Relaxed structures from a DFT study of interstitial Cl in amorphous Ga-Zn oxide (Ga:Zn = 5:1)

They can include metastable forms and reference structures, such as a clean host or a free molecule. Learned potentials proposed many of the starting structures, and made any amorphous part.

A periodic cell (ClGa60O102Zn12, charge -1), relaxed in r2SCAN:
175
Lattice="12.7802 0 0 0 12.7802 0 0 0 12.7802" pbc="T T T"
O 0.561 9.945 0.069
O 9.919 12.476 0.066
O 0.651 2.718 0.221
Ga 9.321 10.683 0.217
Ga 0.571 8.082 0.334
Cl 12.512 5.816 0.404
Ga 5.091 8.525 0.374
O 5.818 0.024 0.571
O 3.022 1.475 0.557
Zn 8.331 7.347 0.604
Ga 1.276 11.443 0.629
O 10.407 4.024 0.82
O 6.937 4.153 0.781
Ga 11.707 2.664 0.868
O 2.675 4.847 0.9
Ga 4.022 12.763 0.864
O 9.479 9.034 0.991
O 8.444 1.564 1.142
O 4.613 6.997 1.201
Ga 5.753 5.521 1.302
O 2.084 7.8 1.338
Zn 2.245 3.087 1.504
O 8.199 11.637 1.767
O 11.271 1.198 1.893
Ga 9.654 0.199 1.99
Ga 7.664 3.014 1.988
Ga 3.091 6.275 2.02
O 12.363 8.28 1.958
O 5.236 9.503 1.971
Ga 6.763 0.134 2.147
O 9.815 6.544 2.226
O 7.139 6.589 2.172
Ga 10.574 8.286 2.242
O 1.145 12.359 2.197
Ga 11.224 5.257 2.281
O 12.195 3.664 2.528
O 10.834 11.505 2.537
O 3.909 12.187 2.597
O 6.328 1.908 2.718
O 4.569 5.08 2.724
Ga 12.271 12.671 2.886
Ga 1.288 8.319 2.989
Ga 4.021 10.388 3.032
O 8.737 4.019 3.112
Zn 6.144 8.09 3.153
O 2.119 2.381 3.379
Ga 8.317 5.837 3.433
O 2.323 9.846 3.392
Zn 2.475 0.355 3.546
Zn 7.861 10.66 3.502
O 2.091 6.617 3.572
O 9.097 0.957 3.681
O 6.63 12.142 3.833
Ga 0.219 2.813 3.914
Zn 9.835 2.67 3.965
O 7.683 8.882 4.02
O 10.433 8.888 4.011
O 11.598 5.934 4.097
Ga 10.743 10.73 4.244
O 12.479 1.12 4.265
Ga 5.649 1.954 4.441
Ga 5.044 5.331 4.491
O 4.965 7.264 4.503
O 0.378 8.683 4.552
O 4.633 3.432 4.742
O 12.35 11.438 4.672
O 6.861 5.17 4.786
O 4.761 10.22 4.757
O 4.492 0.605 4.982
Ga 2.795 3.316 4.982
Ga 11.835 7.576 5.035
O 9.184 11.218 5.027
O 11.114 3.36 5.134
O 1.011 4.018 5.064
O 8.936 6.621 5.066
Zn 1.271 10.389 5.054
Ga 8.489 0.284 5.33
O 1.842 12.445 5.346
Ga 2.013 6.478 5.385
Ga 8.942 8.502 5.367
Ga 5.536 11.836 5.411
O 7.154 1.932 5.519
Ga 12.191 4.898 5.634
Ga 4.45 8.581 5.678
Ga 0.009 0.149 5.866
O 3.348 5.206 5.882
O 0.328 6.456 6.117
O 2.689 8.038 6.136
Ga 7.888 5.681 6.254
O 2.738 2.183 6.419
O 10.699 8.171 6.386
O 7.152 12.165 6.396
Ga 3.186 0.353 6.473
O 9.796 1.021 6.49
O 12.678 1.801 6.849
Ga 10.957 2.626 6.858
O 8.065 9.173 6.918
Ga 7.089 2.932 7.026
O 4.457 11.898 7.046
O 1.071 10.172 7.08
O 8.471 4.193 7.157
O 5.021 8.841 7.315
O 11.774 12.139 7.284
O 11.619 4.401 7.392
Ga 7.911 10.926 7.487
O 5.63 4.035 7.561
Ga 3.826 4.618 7.619
O 7.112 6.68 7.604
Ga 1.786 8.593 7.645
Ga 1.4 2.191 7.838
O 2.058 0.426 8.056
Ga 11.247 8.035 8.124
Ga 6.612 8.51 8.064
Ga 10.334 0.24 8.191
Ga 12.521 10.779 8.205
O 2.37 3.783 8.366
O 0.277 7.786 8.444
O 7.601 2.133 8.58
O 10.333 2.215 8.601
Ga 6.213 5.505 8.715
Ga 5.06 11.543 8.749
O 9.182 11.598 8.65
O 4.429 5.907 8.84
O 6.586 10.498 8.753
O 11.133 9.7 8.908
Ga 11.566 5.207 9.04
O 10.434 6.648 9.002
Zn 8.823 3.591 9.216
O 2.614 8.198 9.23
O 0.424 2.567 9.614
Ga 2.069 12.223 9.583
O 5.233 0.381 9.651
O 3.481 11.011 9.651
O 0.433 5.434 9.85
O 5.905 7.963 9.806
O 8.46 8.713 9.811
O 0.641 11.106 9.78
O 11.27 0.304 9.909
Ga 6.693 1.419 9.94
Ga 1.546 4.004 10.023
O 7.433 5.071 9.993
Ga 9.577 10.266 9.995
Ga 11.445 2.232 10.111
Zn 8.828 6.828 10.15
Ga 1.224 7.14 10.056
Ga 4.1 7.453 10.064
O 10.666 4.148 10.299
O 2.47 0.799 10.746
Zn 4.031 1.9 10.734
O 5.746 2.703 10.893
O 2.775 6.316 10.925
Ga 6.925 9.207 10.923
Zn 12.6 9.841 11.018
O 7.893 0.603 11.058
O 2.843 3.488 11.177
O 0.203 7.979 11.299
Ga 3.844 10.419 11.351
O 5.659 10.581 11.391
O 10.828 10.612 11.408
O 8.487 3.28 11.5
O 8.236 10.592 11.497
Ga 6.708 4.117 11.61
Ga 11.359 12.471 11.641
O 3.891 8.635 11.719
O 10.899 1.892 11.912
Zn 6.821 12.004 11.863
Ga 9.808 4.583 11.975
Ga 3.454 5.019 12.026
O 9.099 6.246 11.958
O 5.276 5.261 12.118
Ga 1.506 1.347 12.19
Ga 9.012 1.552 12.15
O 0.313 12.668 12.311
O 6.806 8.25 12.526
O 3.06 11.423 12.727

A periodic cell (ClGa60O102Zn12, charge -1), relaxed in HSE06:
175
Lattice="12.7802 0 0 0 12.7802 0 0 0 12.7802" pbc="T T T"
O 0.557 9.945 0.074
O 9.931 12.468 0.074
O 0.647 2.705 0.22
Ga 9.337 10.683 0.214
Ga 0.572 8.086 0.339
Cl 12.515 5.821 0.416
Ga 5.087 8.517 0.378
O 5.809 0.013 0.595
O 3.014 1.46 0.563
Zn 8.33 7.364 0.595
Ga 1.275 11.441 0.621
O 10.424 4.033 0.809
O 6.922 4.145 0.784
Ga 11.707 2.666 0.87
O 2.684 4.845 0.894
Ga 4.016 12.755 0.876
O 9.491 9.041 0.999
O 8.46 1.576 1.142
O 4.604 6.985 1.18
Ga 5.748 5.518 1.3
O 2.077 7.794 1.342
Zn 2.244 3.085 1.494
O 8.201 11.655 1.77
O 11.271 1.199 1.889
Ga 9.651 0.208 1.994
Ga 7.656 3.009 1.983
Ga 3.088 6.273 2.014
O 12.362 8.276 1.958
O 5.213 9.485 1.978
Ga 6.758 0.124 2.164
O 9.821 6.542 2.236
O 7.138 6.589 2.165
Ga 10.577 8.282 2.249
O 1.128 12.342 2.191
Ga 11.231 5.26 2.282
O 12.189 3.662 2.53
O 10.829 11.517 2.551
O 3.884 12.171 2.599
O 6.341 1.897 2.732
O 4.569 5.093 2.722
Ga 12.264 12.676 2.881
Ga 1.288 8.31 2.991
Ga 4.014 10.38 3.044
O 8.719 4.021 3.106
Zn 6.148 8.09 3.164
O 2.112 2.381 3.375
Ga 8.312 5.838 3.427
O 2.321 9.829 3.404
Zn 2.451 0.348 3.542
Zn 7.874 10.668 3.511
O 2.097 6.615 3.571
O 9.089 0.961 3.69
O 6.607 12.116 3.826
Ga 0.216 2.809 3.907
Zn 9.803 2.687 3.988
O 7.688 8.886 4.021
O 10.431 8.892 4.013
O 11.592 5.924 4.105
Ga 10.748 10.729 4.245
O 12.491 1.114 4.26
Ga 5.65 1.957 4.45
Ga 5.038 5.331 4.485
O 4.962 7.263 4.509
O 0.369 8.667 4.547
O 4.622 3.432 4.721
O 12.348 11.436 4.681
O 6.85 5.178 4.783
O 4.752 10.217 4.765
O 4.501 0.606 4.985
Ga 2.791 3.305 4.976
Ga 11.836 7.56 5.041
O 9.195 11.223 5.025
O 11.111 3.35 5.142
O 1.009 4.008 5.057
O 8.917 6.62 5.061
Zn 1.256 10.377 5.055
Ga 8.505 0.28 5.34
Ga 2.015 6.47 5.38
Ga 8.94 8.495 5.365
Ga 5.535 11.836 5.411
O 1.842 12.444 5.351
O 7.144 1.935 5.536
Ga 12.195 4.886 5.633
Ga 4.439 8.577 5.676
Ga 0.014 0.145 5.863
O 3.346 5.2 5.883
O 0.332 6.442 6.107
O 2.684 8.026 6.139
Ga 7.871 5.685 6.25
O 2.741 2.178 6.412
O 10.699 8.151 6.384
O 7.163 12.155 6.381
Ga 3.189 0.351 6.468
O 9.803 1.015 6.498
O 12.69 1.796 6.843
Ga 10.977 2.617 6.864
O 8.065 9.171 6.916
Ga 7.083 2.935 7.038
O 4.464 11.909 7.045
O 1.062 10.155 7.082
O 8.449 4.205 7.159
O 5.018 8.826 7.307
O 11.79 12.146 7.294
O 11.624 4.399 7.393
Ga 7.912 10.923 7.483
O 5.623 4.037 7.565
Ga 3.825 4.625 7.619
O 7.104 6.681 7.603
Ga 1.781 8.582 7.644
Ga 1.409 2.186 7.831
O 2.071 0.43 8.057
Ga 11.255 8.032 8.12
Ga 6.604 8.512 8.056
Ga 10.343 0.234 8.193
Ga 12.525 10.777 8.206
O 2.381 3.771 8.364
O 0.28 7.771 8.442
O 7.596 2.146 8.593
O 10.34 2.212 8.597
O 9.189 11.591 8.643
Ga 6.213 5.503 8.712
O 6.579 10.503 8.73
Ga 5.062 11.559 8.75
O 4.433 5.911 8.836
O 11.14 9.695 8.898
Ga 11.576 5.204 9.041
O 10.45 6.646 9.001
Zn 8.82 3.602 9.213
O 2.612 8.197 9.226
O 5.235 0.403 9.63
O 0.416 2.573 9.601
Ga 2.07 12.23 9.582
O 3.487 11.031 9.658
O 0.444 5.429 9.848
O 5.905 7.98 9.802
O 8.464 8.726 9.824
O 0.648 11.108 9.773
O 11.264 0.308 9.913
Ga 6.695 1.424 9.95
Ga 1.545 3.994 10.011
O 7.422 5.068 9.995
Ga 9.582 10.268 9.992
Ga 11.442 2.232 10.107
Ga 1.232 7.137 10.061
Ga 4.103 7.465 10.054
Zn 8.852 6.844 10.153
O 10.664 4.151 10.294
O 2.458 0.811 10.742
Zn 4.025 1.913 10.713
O 5.748 2.699 10.904
O 2.791 6.333 10.926
Ga 6.923 9.221 10.921
Zn 12.607 9.843 11.02
O 7.889 0.616 11.075
O 2.844 3.504 11.167
O 0.219 7.979 11.303
Ga 3.862 10.436 11.35
O 5.671 10.609 11.359
O 10.831 10.617 11.397
O 8.487 3.293 11.508
O 8.245 10.596 11.508
Ga 6.703 4.116 11.61
Ga 11.356 12.476 11.641
O 3.911 8.657 11.714
O 10.893 1.893 11.906
Zn 6.839 12.007 11.896
Ga 9.809 4.588 11.972
Ga 3.456 5.029 12.021
O 9.107 6.252 11.957
O 5.276 5.252 12.122
Ga 1.506 1.336 12.197
Ga 9.013 1.569 12.152
O 0.312 12.664 12.306
O 6.8 8.272 12.525
O 3.058 11.429 12.721
